Relaxed point defects in Sc2Ti3Si4 (P41212)

Each is one defect in a periodic cell, named by the atoms that it adds and removes. Nearby atoms may have rearranged, and its site needn't be the most stable one. Unless it was free, the lattice is the bulk crystal's, which may come from another functional.

One Sc vacancy (Sc15Si32Ti24, net moment 1.7 μB), relaxed in r2SCAN:
71
Lattice="6.8627 6.8627 0 -6.8627 6.8627 0 0 0 12.5546" pbc="T T T"
Ti 1.178 1.198 0.029
Sc -3.405 5.781 0.424
Sc 3.448 5.796 0.424
Si 1.373 3.747 0.836
Si 1.397 10.628 0.799
Si -1.396 7.818 0.87
Si 5.496 7.877 0.965
Ti 0.029 12.69 1.543
Ti 0.037 5.86 1.573
Ti -3.468 9.274 1.57
Ti 3.358 9.277 1.555
Si -2.016 4.357 2.243
Si -4.824 7.178 2.319
Si 2.039 7.181 2.336
Si -2.032 11.247 2.256
Sc 0.001 9.219 2.708
Ti -4.612 4.618 3.133
Ti 2.248 4.612 3.123
Sc -2.344 6.867 3.549
Sc 4.544 6.905 3.559
Si -0.334 4.798 3.908
Si -0.33 11.7 3.931
Si -4.373 8.875 4.005
Si 2.487 8.878 4.024
Ti -2.393 3.448 4.699
Ti 1.002 6.799 4.692
Ti -5.869 6.855 4.683
Ti -2.422 10.328 4.699
Si -0.941 8.269 5.393
Si -0.965 1.379 5.493
Si -3.755 5.461 5.465
Si 3.108 5.464 5.465
Sc 1.07 3.407 5.859
Sc 1.079 10.297 5.85
Ti -1.186 5.662 6.26
Ti -1.184 12.535 6.282
Sc -3.442 7.943 6.692
Sc 3.411 7.934 6.71
Si -1.401 3.102 7.107
Si 1.398 5.905 7.147
Si -1.397 9.969 7.075
Si -5.463 5.924 7.151
Ti 3.473 4.447 7.845
Ti -3.391 4.456 7.84
Ti -0.035 7.881 7.835
Ti -0.047 1.015 7.879
Si 2.025 2.488 8.536
Si 2.026 9.354 8.531
Si -2.028 6.54 8.605
Si 4.822 6.542 8.63
Sc 0.008 4.512 9
Sc 0.006 11.383 8.994
Ti -2.251 2.25 9.436
Ti -2.246 9.112 9.413
Sc -4.501 6.856 9.83
Sc 2.345 6.862 9.839
Si 0.32 2.037 10.236
Si 0.323 8.902 10.212
Si -2.482 4.842 10.298
Si 4.374 4.841 10.303
Ti 2.41 3.393 10.995
Ti -1.01 6.908 10.979
Ti 5.847 6.906 11.024
Ti 2.422 10.247 10.986
Si 0.957 5.457 11.684
Si -3.108 8.264 11.746
Si 0.959 12.322 11.664
Si 3.77 8.254 11.768
Sc -1.08 3.442 12.147
Sc -1.078 10.309 12.126
Ti 1.19 8.049 12.547

One Ti vacancy (Sc16Si32Ti23), relaxed in r2SCAN:
71
Lattice="6.8627 6.8627 0 -6.8627 6.8627 0 0 0 12.5546" pbc="T T T"
Ti 1.181 8.044 0
Sc -3.461 5.811 0.413
Sc 3.422 5.789 0.415
Si 1.434 3.825 0.806
Si 1.391 10.616 0.799
Si -1.41 7.807 0.892
Si 5.36 7.767 0.934
Ti -3.497 9.278 1.539
Ti 0.044 12.736 1.51
Ti 0.031 5.846 1.556
Ti 3.376 9.284 1.57
Si -2.038 4.386 2.245
Si -2.027 11.246 2.247
Si 2.018 7.192 2.342
Si -4.827 7.195 2.366
Sc 0.009 2.35 2.675
Sc -0.01 9.222 2.712
Ti -4.621 4.634 3.129
Ti 2.252 4.617 3.142
Sc -2.359 6.869 3.563
Sc 4.507 6.868 3.558
Si -0.326 4.827 3.931
Si -0.315 11.708 3.924
Si -4.38 8.895 4.012
Si 2.479 8.892 4.02
Ti -2.417 3.476 4.697
Ti -5.84 6.834 4.722
Ti 1.017 6.817 4.712
Ti -2.408 10.338 4.692
Si -0.946 1.414 5.383
Si -0.947 8.269 5.394
Si -3.757 5.464 5.482
Si 3.112 5.462 5.481
Sc 1.079 3.425 5.846
Sc 1.077 10.294 5.851
Ti -1.185 5.678 6.277
Ti 5.682 5.682 6.277
Sc -3.437 7.941 6.709
Sc 3.432 7.94 6.703
Si -1.399 3.106 7.073
Si -1.401 9.974 7.074
Si -5.449 5.916 7.172
Si 1.406 5.916 7.161
Ti -0.028 1.023 7.832
Ti -0.046 7.879 7.843
Ti -3.387 4.445 7.857
Ti 3.475 4.455 7.862
Si 2.033 2.483 8.543
Si 2.03 9.341 8.535
Si -2.035 6.536 8.623
Si 4.845 6.548 8.63
Sc 0.007 4.504 8.992
Sc 0.006 11.37 8.996
Ti -2.229 2.241 9.426
Ti -2.246 9.115 9.413
Sc 2.359 6.853 9.842
Sc -4.513 6.871 9.88
Si 0.333 2.035 10.189
Si 0.33 8.881 10.212
Si -2.477 4.825 10.31
Si 4.383 4.836 10.308
Ti 2.416 3.365 11.016
Ti -1.017 6.894 10.998
Ti 5.873 6.906 11.045
Ti 2.421 10.239 10.985
Si 0.905 12.223 11.621
Si 0.945 5.452 11.663
Si -3.038 8.296 11.748
Si 3.753 8.254 11.756
Sc -1.052 3.402 12.142
Sc -1.073 10.285 12.14

One Si vacancy (Sc16Si31Ti24, net moment 6.6 μB), relaxed in r2SCAN:
71
Lattice="6.8627 6.8627 0 -6.8627 6.8627 0 0 0 12.5546" pbc="T T T"
Ti 1.183 8.118 0.018
Sc -3.412 5.784 0.41
Sc 3.395 5.785 0.426
Si 1.407 3.721 0.808
Si 1.41 10.645 0.809
Si -1.383 7.791 0.886
Si 5.447 7.796 0.892
Ti 0.082 5.801 1.492
Ti -3.455 9.246 1.579
Ti 3.399 9.288 1.583
Ti 0.042 12.705 1.565
Si -2.01 4.383 2.244
Si -2.028 11.239 2.245
Si -4.825 7.177 2.336
Si 2.026 7.19 2.329
Sc -0.003 2.339 2.725
Sc 0.001 9.226 2.72
Ti -4.61 4.622 3.143
Ti 2.25 4.623 3.125
Sc -2.341 6.863 3.557
Sc 4.504 6.866 3.554
Si -0.307 4.836 3.918
Si -0.324 11.697 3.941
Si -4.37 8.884 4.028
Si 2.487 8.895 4.024
Ti -2.403 3.479 4.681
Ti -5.841 6.823 4.717
Ti 1.028 6.832 4.714
Ti -2.405 10.336 4.701
Si -0.949 1.403 5.386
Si -0.942 8.273 5.392
Si -3.751 5.465 5.478
Si 3.109 5.463 5.47
Sc 1.073 3.429 5.847
Sc 1.076 10.296 5.86
Ti -1.181 5.682 6.269
Ti 5.678 5.679 6.283
Sc -3.434 7.942 6.704
Sc 3.419 7.944 6.695
Si -1.42 3.101 7.056
Si -1.405 9.974 7.082
Si -5.46 5.92 7.169
Si 1.411 5.924 7.154
Ti -0.051 1.021 7.842
Ti -0.033 7.885 7.843
Ti -3.385 4.466 7.861
Ti 3.46 4.454 7.859
Si 2.021 2.485 8.538
Si 2.025 9.361 8.53
Si -2.025 6.548 8.616
Si 4.808 6.545 8.617
Sc -0.024 4.483 8.909
Sc -0.017 11.38 9.005
Ti -2.253 9.108 9.422
Ti 4.601 9.106 9.411
Sc -4.506 6.861 9.837
Sc 2.333 6.879 9.844
Si 0.308 2.042 10.217
Si 0.327 8.904 10.217
Si -2.449 4.831 10.314
Si 4.322 4.844 10.318
Ti 2.386 3.368 11.004
Ti -0.955 6.876 11.003
Ti 5.824 6.907 10.994
Ti 2.424 10.27 10.981
Si -3.09 8.255 11.746
Si 0.94 12.328 11.665
Si 3.745 8.262 11.76
Sc -1.081 10.3 12.14
Sc -1.085 3.405 12.155
Ti -5.677 8.04 12.546
